Relaxed point defects in PtS2 (P-3m1)

Each is one defect in a periodic cell, named by the atoms that it adds and removes. Nearby atoms may have rearranged, and its site needn't be the most stable one. Unless it was free, the lattice is the bulk crystal's, which may come from another functional.

One interstitial Ni atom (NiPt18S36, charge +2, atomic moments summing to 1.8 μB), relaxed in r2SCAN+rVV10:
55
Lattice="-10.6573 0 0 -5.3286 -9.2295 0 -5.3286 3.0765 10.253" pbc="T T T"
Pt -5.342 -3.06 0.009
S -12.436 -7.161 1.225
S -8.897 -7.158 1.223
S -5.339 -7.212 1.161
S -10.665 -4.092 1.22
S -7.118 -4.09 1.23
S -3.554 -4.092 1.229
S -8.931 -0.987 1.17
S -5.338 -1.008 1.233
S -1.747 -0.987 1.166
Ni -10.682 0.022 2.559
S -15.979 -5.136 3.901
S -12.434 -5.136 3.895
S -8.87 -5.138 3.89
S -14.209 -2.069 3.896
S -7.093 -2.07 3.896
S -5.322 1.01 3.886
S -10.654 -2.019 3.958
S -12.386 0.989 3.952
S -8.916 0.993 3.954
Pt -17.738 -6.153 5.134
Pt -14.21 -6.153 5.137
Pt -10.646 -6.169 5.113
Pt -15.977 -3.093 5.131
Pt -12.443 -3.088 5.133
Pt -8.849 -3.09 5.131
Pt -14.206 -0.038 5.126
Pt -7.085 -0.036 5.127
Pt -10.646 -0.017 5.297
S -12.415 -7.198 6.341
S -8.869 -7.199 6.339
S -14.185 -4.122 6.344
S -10.642 -4.122 6.345
S -7.102 -4.124 6.338
S -5.314 -1.033 6.334
S -15.971 -7.15 6.422
S -12.46 -1.066 6.419
S -8.824 -1.067 6.416
S -19.515 -5.086 8.954
S -16.004 -5.118 9.038
S -12.494 -5.085 8.955
S -17.791 -2.03 9.032
S -14.215 -2.028 9.035
S -10.674 -2.031 9.03
S -16.003 0.997 8.952
S -12.447 1.046 9.033
S -8.901 1.046 9.034
Pt -10.672 -6.136 10.075
Pt -17.769 -6.115 10.246
Pt -14.233 -6.115 10.245
Pt -15.999 -3.058 10.242
Pt -12.47 -3.062 10.242
Pt -8.874 -3.064 10.243
Pt -14.236 0.002 10.239
Pt -7.106 0.001 10.239

One interstitial Ni atom (NiPt18S36, charge +1, atomic moments summing to 1 μB), relaxed in r2SCAN+rVV10:
55
Lattice="-10.6573 0 0 -5.3286 -9.2295 0 -5.3286 3.0765 10.253" pbc="T T T"
Pt -5.344 -3.056 0.003
S -12.44 -7.16 1.22
S -8.896 -7.159 1.217
S -5.34 -7.195 1.179
S -10.667 -4.094 1.223
S -7.121 -4.089 1.224
S -3.556 -4.091 1.222
S -8.938 -0.98 1.191
S -5.339 -1.004 1.226
S -1.75 -0.984 1.185
Ni -10.687 0.021 2.557
S -15.978 -5.135 3.898
S -12.432 -5.138 3.899
S -8.868 -5.139 3.897
S -14.205 -2.069 3.901
S -7.093 -2.07 3.904
S -10.65 -2.034 3.941
S -12.381 0.983 3.93
S -8.912 0.989 3.934
S -5.321 1.005 3.895
Pt -17.734 -6.159 5.127
Pt -14.21 -6.159 5.131
Pt -10.645 -6.172 5.118
Pt -15.974 -3.096 5.13
Pt -12.434 -3.094 5.141
Pt -8.854 -3.096 5.144
Pt -14.199 -0.037 5.131
Pt -7.087 -0.035 5.136
Pt -10.639 -0.027 5.273
S -12.42 -7.198 6.343
S -8.861 -7.198 6.34
S -5.308 -1.036 6.345
S -15.969 -7.161 6.409
S -14.199 -4.128 6.357
S -10.641 -4.125 6.35
S -7.083 -4.135 6.355
S -12.448 -1.066 6.411
S -8.829 -1.068 6.412
S -19.526 -5.085 8.962
S -16.01 -5.116 9.029
S -12.49 -5.083 8.959
S -17.774 -2.022 9.016
S -14.234 -2.017 9.019
S -10.675 -2.028 9.024
S -16.006 1.008 8.965
S -12.456 1.046 9.034
S -8.898 1.045 9.031
Pt -10.678 -6.126 10.097
Pt -17.776 -6.116 10.243
Pt -14.231 -6.117 10.237
Pt -16.001 -3.056 10.243
Pt -12.464 -3.056 10.229
Pt -8.881 -3.058 10.232
Pt -14.24 0.009 10.247
Pt -7.107 0.007 10.243

One interstitial Ni atom (NiPt18S36, charge +3, atomic moments summing to 2.6 μB), relaxed in r2SCAN+rVV10:
55
Lattice="-10.6573 0 0 -5.3286 -9.2295 0 -5.3286 3.0765 10.253" pbc="T T T"
S -12.436 -7.167 1.211
S -8.894 -7.165 1.21
S -5.336 -7.223 1.155
S -10.664 -4.1 1.207
S -7.115 -4.098 1.218
S -3.554 -4.098 1.218
S -8.927 -0.992 1.156
S -5.334 -1.01 1.217
S -1.746 -0.992 1.154
Ni -10.676 0.018 2.56
S -15.981 -5.128 3.914
S -12.435 -5.13 3.905
S -8.875 -5.131 3.903
S -14.21 -2.062 3.91
S -7.096 -2.062 3.909
S -5.326 1.012 3.902
S -10.656 -2.008 3.963
S -12.388 0.994 3.965
S -8.916 0.998 3.966
Pt -10.648 -6.161 5.13
Pt -17.74 -6.143 5.149
Pt -15.977 -3.085 5.143
Pt -12.442 -3.079 5.149
Pt -8.851 -3.08 5.148
Pt -14.208 -0.03 5.144
Pt -7.087 -0.03 5.146
Pt -14.211 -6.145 5.151
Pt -10.646 -0.007 5.312
S -12.417 -7.19 6.353
S -8.87 -7.188 6.355
S -15.972 -7.144 6.435
S -14.185 -4.115 6.356
S -10.642 -4.111 6.355
S -7.104 -4.116 6.351
S -12.459 -1.055 6.431
S -8.827 -1.057 6.431
S -5.315 -1.026 6.351
S -19.515 -5.097 8.942
S -12.491 -5.095 8.94
S -16.002 0.991 8.94
S -16.003 -5.125 9.02
S -17.791 -2.036 9.019
S -14.214 -2.035 9.022
S -10.675 -2.041 9.019
S -12.447 1.035 9.019
S -8.9 1.038 9.021
Pt -10.671 -6.145 10.061
Pt -17.767 -6.123 10.228
Pt -14.231 -6.121 10.226
Pt -15.998 -3.066 10.23
Pt -12.468 -3.071 10.225
Pt -8.874 -3.073 10.226
Pt -14.234 -0.007 10.225
Pt -10.669 0.009 10.244
Pt -7.106 -0.006 10.224

One interstitial Ni atom (NiPt39S78), relaxed in r2SCAN+rVV10:
118
Lattice="12.4335 3.0765 5.1265 7.1048 6.153 -10.253 -1.7762 9.2295 10.253" pbc="T T T"
Ni 7.076 6.228 -7.687
S 12.432 7.174 -6.352
S 8.837 7.158 -6.341
Pt 10.662 6.142 -5.115
Pt 8.87 9.24 -5.118
Pt 12.424 9.228 -5.128
Pt 15.979 9.244 -5.137
Pt 7.104 6.156 -4.989
S 10.646 8.201 -3.901
S 14.209 8.21 -3.901
S 17.8 8.233 -3.914
S 8.882 11.293 -3.9
S 5.292 5.11 -3.846
S 8.915 5.112 -3.844
S 7.103 8.248 -3.846
S 5.328 13.293 -1.282
S 3.558 4.109 -1.226
S 7.109 4.105 -1.23
S 5.325 7.176 -1.227
S 8.88 7.18 -1.226
S 12.429 7.179 -1.226
S 15.976 7.176 -1.223
S 7.105 10.248 -1.227
S 14.21 10.249 -1.228
S 17.798 10.235 -1.215
S 10.654 10.259 -1.225
S 8.874 13.336 -1.227
S 12.432 13.33 -1.225
Pt 1.788 3.072 -0.005
Pt 5.337 3.081 -0.004
Pt 3.552 6.152 0.006
Pt 7.104 6.154 -0.001
Pt 10.654 6.155 0.001
Pt 14.2 6.151 0.002
Pt 5.328 9.223 0.001
Pt 8.879 9.231 0.001
Pt 12.429 9.231 0
Pt 15.979 9.219 0.011
Pt 7.096 12.3 -0.01
Pt 10.651 12.312 0.002
Pt 14.213 12.303 -0.003
Pt 17.77 12.317 0.007
S 3.561 2.056 1.223
S 1.777 5.121 1.234
S 5.331 5.128 1.23
S 8.876 5.13 1.225
S 12.428 5.127 1.229
S 3.551 8.203 1.232
S 7.104 8.204 1.23
S 10.653 8.207 1.229
S 14.193 8.202 1.233
S 5.328 11.277 1.224
S 8.875 11.286 1.229
S 12.432 11.284 1.225
S 15.993 11.278 1.224
S 7.066 14.386 1.209
S 10.653 14.365 1.227
S 14.211 14.356 1.224
S 17.76 14.367 1.226
S 10.621 4.121 3.845
S -0.001 4.11 3.9
S 3.545 4.102 3.898
S 7.09 4.103 3.897
S 1.776 7.182 3.894
S 5.322 7.188 3.894
S 8.869 7.188 3.894
S 12.433 7.166 3.905
S 14.207 10.248 3.905
S 3.551 10.266 3.892
S 7.107 10.266 3.897
S 10.662 10.251 3.902
S 8.892 13.328 3.907
S 12.439 13.333 3.901
S 15.984 13.319 3.897
S 5.331 13.387 3.914
S 14.218 16.414 3.9
Pt 10.641 6.149 5.116
Pt -0.001 6.163 5.125
Pt 3.55 6.159 5.122
Pt 7.091 6.161 5.12
Pt 1.776 9.234 5.119
Pt 5.327 9.243 5.12
Pt 8.88 9.231 5.126
Pt 12.433 9.22 5.133
Pt 3.541 12.314 5.131
Pt 7.118 12.313 5.137
Pt 10.669 12.302 5.131
Pt 14.21 12.303 5.129
Pt 12.441 15.387 5.128
Pt 15.994 15.375 5.115
S 8.866 5.135 6.347
S 12.427 5.081 6.344
S 3.554 8.213 6.347
S 7.098 8.211 6.349
S 1.772 11.278 6.349
S 5.327 11.295 6.349
S 5.321 5.129 6.351
S 0.003 8.212 6.352
S 10.652 8.197 6.355
S 8.89 11.274 6.357
S 12.438 11.275 6.358
S 10.674 14.356 6.358
S 14.217 14.36 6.353
S 8.885 7.177 9.023
S 0.033 10.277 8.972
S 3.564 10.257 9.021
S 7.107 10.255 9.024
S 10.657 10.258 9.023
S 8.884 13.332 9.027
S 12.43 13.333 9.021
Pt 1.78 9.243 10.241
Pt 5.331 9.23 10.252
Pt 8.882 9.231 10.251
Pt 7.106 12.308 10.251
Pt 10.657 12.308 10.252
S 5.332 11.283 11.479
S 8.88 11.283 11.478
Pt 10.656 12.306 15.243
